Relaxed surfaces of Ba2SiTe4 (P21/m)

Miller indices refer to the conventional cell with roughly a = 7.5 Å, b = 7.7 Å, c = 9.8 Å, beta = 109.0°. A slab's termination, or an adsorbate's site, needn't be the most stable one. Unless it was free, the lattice is the bulk crystal's, which may come from another functional.

A (10-1) slab (8 Ba, 4 Si and 16 Te atoms), relaxed in r2SCAN:
28
Lattice="7.6775 0 0 0 10.2243 0 0 0 27.1178" pbc="T T F"
Te 1.919 7.986 8.229
Ba 1.919 4.575 8.254
Te 0.071 1.65 8.5
Te 3.767 1.65 8.5
Te 5.758 5.246 8.842
Ba 5.758 8.974 8.913
Si 5.758 2.792 9.473
Si 1.919 7.562 10.697
Ba 1.919 1.442 11.534
Te 1.919 5.173 11.574
Te 3.87 8.688 11.796
Te 7.647 8.688 11.796
Te 5.758 2.306 11.966
Ba 5.758 5.745 12.405
Ba 1.919 7.841 14.713
Te 1.919 1.056 15.152
Te 0.031 4.898 15.322
Te 3.808 4.898 15.322
Te 5.758 8.413 15.543
Ba 5.758 1.92 15.584
Si 5.758 6.024 16.421
Si 1.919 0.57 17.645
Ba 1.919 4.612 18.204
Te 1.919 8.341 18.276
Te 3.91 1.712 18.618
Te 7.606 1.712 18.618
Te 5.758 5.6 18.889
Ba 5.758 9.011 18.863

A (011) slab (8 Ba, 4 Si and 16 Te atoms), relaxed in r2SCAN:
28
Lattice="7.6013 0 0 3.0792 11.9596 0 0 0 25.4772" pbc="T T F"
Te 3.43 3.172 7.966
Te 6.923 5.943 8.012
Te 8.458 11.489 8.268
Ba 5.823 9.302 8.426
Ba 7.621 2.591 8.779
Te 2.73 7.959 9.273
Si 3.921 1.226 9.414
Si 8.327 6.606 9.985
Te 1.841 0.099 10.399
Ba 4.522 5.388 10.747
Te 5.302 1.964 11.393
Te 6.883 8.133 11.378
Te 8.721 4.632 11.502
Ba 9.451 10.564 11.663
Ba 2.673 2.12 13.814
Te 3.403 8.051 13.976
Te 5.241 4.55 14.099
Te 6.822 10.719 14.084
Ba 7.602 7.295 14.731
Te 7.203 0.625 15.078
Si 3.797 6.077 15.492
Si 8.202 11.457 16.063
Te 1.792 4.725 16.205
Ba 4.502 10.092 16.698
Ba 6.3 3.382 17.051
Te 3.666 1.195 17.209
Te 5.201 6.74 17.465
Te 8.693 9.512 17.511

A (010) slab (8 Ba, 4 Si and 16 Te atoms), relaxed in r2SCAN:
28
Lattice="7.6013 0 0 3.0792 9.1699 0 0 0 31.2356" pbc="T T F"
Te 9.626 7.228 8.023
Si 3.522 6.602 9.885
Te 4.109 4.134 9.973
Ba 7.465 5.269 10.142
Te 5.552 8.099 10.098
Ba 5.405 0.631 10.233
Te 8.229 2.168 11.594
Te 9.784 7.09 11.977
Si 6.837 2.742 13.616
Ba 3.024 4.155 13.656
Ba 4.861 8.524 13.66
Te 4.835 1.202 13.779
Te 6.436 5.214 13.759
Te 8.323 2.162 15.545
Te 2.358 7.008 15.691
Te 4.244 3.956 17.476
Te 5.846 7.968 17.456
Ba 5.819 0.646 17.576
Ba 7.657 5.015 17.58
Si 3.844 6.428 17.62
Te 0.897 2.08 19.259
Te 2.452 7.002 19.641
Ba 5.275 8.539 21.003
Te 5.128 1.071 21.138
Ba 3.216 3.901 21.094
Te 6.571 5.036 21.263
Si 7.159 2.568 21.351
Te 1.055 1.942 23.213

A (11-2) slab (12 Ba, 6 Si and 24 Te atoms), relaxed in r2SCAN with the first 18 atoms held:
42
Lattice="10.8039 0 0 2.2742 12.5821 0 0 0 27.6298" pbc="T T F"
Te 2.232 0.673 11.749
Te 8.755 10.795 11.837
Te 8.679 6.724 11.944
Te 4.431 9.184 11.856
Te 8.72 2.462 12.227
Ba 5.513 6.008 13.341
Si 9.051 8.785 13.315
Ba 12.287 11.997 13.299
Te 4.903 2.483 13.676
Te 11.464 8.613 13.954
Si 7.316 2.311 14.315
Ba 10.854 5.088 14.289
Ba 6.354 11.681 14.331
Te 7.647 8.634 15.402
Te 7.688 4.371 15.685
Te 7.613 0.301 15.793
Te 1.133 1.912 15.774
Te 3.331 10.423 15.881
Te 3.115 2.973 7.879
Te 3.344 7.173 8.011
Te 5.784 11.348 8.387
Si 3.63 5.016 9.212
Ba 6.464 8.167 9.406
Te 12.549 11.486 9.624
Ba 11.143 2.459 9.697
Te 6.011 4.781 10.015
Ba 5.217 1.397 10.276
Si 4.17 11.226 10.267
Ba 12.043 8.181 10.543
Te 2.194 4.954 11.386
Te 3.369 6.142 16.243
Ba 4.324 2.915 17.087
Ba 11.151 9.699 17.354
Si 3.668 12.452 17.363
Te 10.357 6.315 17.615
Ba 5.225 8.637 17.933
Te 6.092 12.192 18.006
Ba 9.904 2.929 18.223
Si 1.934 6.08 18.418
Te 12.858 12.33 19.243
Te 2.219 3.923 19.619
Te 2.448 8.123 19.751
